Relaxed surfaces of CuInCd2Se4 (I-42m)

Miller indices refer to the conventional cell with roughly a = 5.9 Å, c = 11.9 Å. A slab's termination, or an adsorbate's site, needn't be the most stable one. Unless it was free, the lattice is the bulk crystal's, which may come from another functional.

A (102) slab with CO added as an adsorbate (1 C, 8 Cd, 4 Cu, 4 In, 1 O and 16 Se atoms), relaxed in RPBE with the first 16 atoms held:
34
Lattice="6.1059 0 0 0 17.3391 0 0 0 21.1456" pbc="T T F"
Se 1.632 12.813 5.798
Se 1.666 4.277 5.877
Se 1.422 17.307 5.909
Se 1.522 8.776 5.961
Cd 2.759 15.032 6.529
Cd 2.812 6.612 6.65
Cu 2.655 10.819 6.615
In 2.754 2.021 6.664
Cd 0.159 12.916 7.993
Cu 0.204 17.266 8.032
Cd 0.076 4.357 8.063
In 0.149 8.806 8.206
Se 4.523 10.825 8.195
Se 4.788 15.277 8.246
Se 4.793 2.005 8.301
Se 4.692 6.554 8.501
Se 1.645 17.307 10.139
Se 1.739 4.519 10.342
Se 1.733 8.596 10.399
In 3.213 15.044 10.438
Se 1.461 13.054 10.464
Cd 3.125 2.167 10.58
Cu 3.256 6.618 10.609
Cd 3.222 10.98 10.64
In 5.809 4.499 11.976
Cd 5.865 17.26 11.98
Cd 5.806 8.826 12.112
Cu 0.045 13.067 12.627
Se 4.469 6.545 12.732
Se 4.576 15.107 12.67
Se 4.716 2.25 12.768
Se 4.692 11.048 12.823
C 1.091 13.199 14.158
O 1.641 13.223 15.167

A (102) slab with CO added as an adsorbate (1 C, 8 Cd, 4 Cu, 4 In, 1 O and 16 Se atoms), relaxed in RPBE with the first 16 atoms held:
34
Lattice="6.1059 0 0 0 17.3391 0 0 0 21.1456" pbc="T T F"
Se 1.632 12.813 5.798
Se 1.666 4.277 5.877
Se 1.422 17.307 5.909
Se 1.522 8.776 5.961
Cd 2.759 15.032 6.529
Cd 2.812 6.612 6.65
Cu 2.655 10.819 6.615
In 2.754 2.021 6.664
Cd 0.159 12.916 7.993
Cu 0.204 17.266 8.032
Cd 0.076 4.357 8.063
In 0.149 8.806 8.206
Se 4.523 10.825 8.195
Se 4.788 15.277 8.246
Se 4.793 2.005 8.301
Se 4.692 6.554 8.501
Se 1.645 17.313 10.142
Se 1.748 4.508 10.336
Se 1.731 8.588 10.4
In 3.198 15.054 10.435
Se 1.462 13.037 10.457
Cd 3.149 2.171 10.583
Cu 3.251 6.612 10.604
Cd 3.213 10.952 10.651
Cu 5.698 13.035 12.04
Cd 5.874 17.233 11.989
In 5.89 4.474 12.057
Cd 5.801 8.814 12.107
Se 4.479 6.521 12.718
Se 4.563 15.087 12.685
Se 4.726 2.229 12.782
Se 4.682 11.032 12.854
C 1.352 4.54 14.61
O 1.705 4.634 15.687

A (102) slab with CO2H added as an adsorbate (1 C, 8 Cd, 4 Cu, 1 H, 4 In, 2 O and 16 Se atoms, net moment 0.3 μB), relaxed in RPBE with the first 16 atoms held:
36
Lattice="6.1059 0 0 0 17.3391 0 0 0 21.1456" pbc="T T F"
Se 1.632 12.813 5.798
Se 1.666 4.277 5.877
Se 1.422 17.307 5.909
Se 1.522 8.776 5.961
Cd 2.759 15.032 6.529
Cd 2.812 6.612 6.65
Cu 2.655 10.819 6.615
In 2.754 2.021 6.664
Cd 0.159 12.916 7.993
Cu 0.204 17.266 8.032
Cd 0.076 4.357 8.063
In 0.149 8.806 8.206
Se 4.523 10.825 8.195
Se 4.788 15.277 8.246
Se 4.793 2.005 8.301
Se 4.692 6.554 8.501
Se 1.632 0.019 10.155
Se 1.689 4.476 10.341
Se 1.719 8.482 10.401
Se 1.629 13.031 10.381
In 3.23 15.19 10.43
Cd 3.202 2.268 10.599
Cu 3.282 6.38 10.58
Cd 3.169 10.76 10.584
Cu 0.042 13.926 11.778
Cd 5.884 0.034 12.035
Cd 5.86 8.385 12.149
In 0.044 4.413 12.533
Se 4.336 6.394 12.774
Se 4.764 10.815 12.796
Se 4.52 15.195 12.755
Se 4.629 2.18 12.87
O 2.286 9.869 13.901
C 3.455 10.113 14.105
O 4.073 9.968 15.31
H 3.389 9.627 15.924

A (102) slab with CO2H added as an adsorbate (1 C, 8 Cd, 4 Cu, 1 H, 4 In, 2 O and 16 Se atoms, net moment 0.3 μB), relaxed in RPBE with the first 16 atoms held:
36
Lattice="6.1059 0 0 0 17.3391 0 0 0 21.1456" pbc="T T F"
Se 1.632 12.813 5.798
Se 1.666 4.277 5.877
Se 1.422 17.307 5.909
Se 1.522 8.776 5.961
Cd 2.759 15.032 6.529
Cd 2.812 6.612 6.65
Cu 2.655 10.819 6.615
In 2.754 2.021 6.664
Cd 0.159 12.916 7.993
Cu 0.204 17.266 8.032
Cd 0.076 4.357 8.063
In 0.149 8.806 8.206
Se 4.523 10.825 8.195
Se 4.788 15.277 8.246
Se 4.793 2.005 8.301
Se 4.692 6.554 8.501
Se 1.627 0.013 10.155
Se 1.682 4.495 10.348
Se 1.709 8.535 10.443
Se 1.526 13.073 10.435
In 3.205 15.17 10.427
Cd 3.077 10.875 10.474
Cd 3.188 2.268 10.597
Cu 3.265 6.417 10.581
Cu 5.825 13.32 11.978
Cd 5.9 0.03 12.051
Cd 5.796 8.434 12.162
In 6.085 4.442 12.5
Se 4.976 11.076 12.527
Se 4.545 15.165 12.711
Se 4.293 6.447 12.783
Se 4.619 2.175 12.864
H 3.841 12.997 14.02
C 3.628 11.081 14.067
O 3.141 10.07 14.493
O 3.352 12.311 14.532

A (102) slab (8 Cd, 4 Cu, 4 In and 16 Se atoms), relaxed in RPBE with the first 16 atoms held:
32
Lattice="6.1059 0 0 0 17.3391 0 0 0 21.1456" pbc="T T F"
Se 1.632 12.813 5.798
Se 1.666 4.277 5.877
Se 1.422 17.307 5.909
Se 1.522 8.776 5.961
Cd 2.759 15.032 6.529
Cd 2.812 6.612 6.65
Cu 2.655 10.819 6.615
In 2.754 2.021 6.664
Cd 0.159 12.916 7.993
Cu 0.204 17.266 8.032
Cd 0.076 4.357 8.063
In 0.149 8.806 8.206
Se 4.523 10.825 8.195
Se 4.788 15.277 8.246
Se 4.793 2.005 8.301
Se 4.692 6.554 8.501
Se 1.641 17.312 10.14
Se 1.74 4.518 10.342
Se 1.732 8.588 10.4
In 3.202 15.055 10.439
Se 1.465 13.038 10.456
Cd 3.133 2.169 10.587
Cu 3.258 6.615 10.609
Cd 3.216 10.951 10.655
In 5.816 4.489 11.98
Cu 5.703 13.046 12.04
Cd 5.872 17.25 11.991
Cd 5.806 8.812 12.118
Se 4.469 6.531 12.733
Se 4.568 15.097 12.685
Se 4.72 2.245 12.778
Se 4.692 11.039 12.851
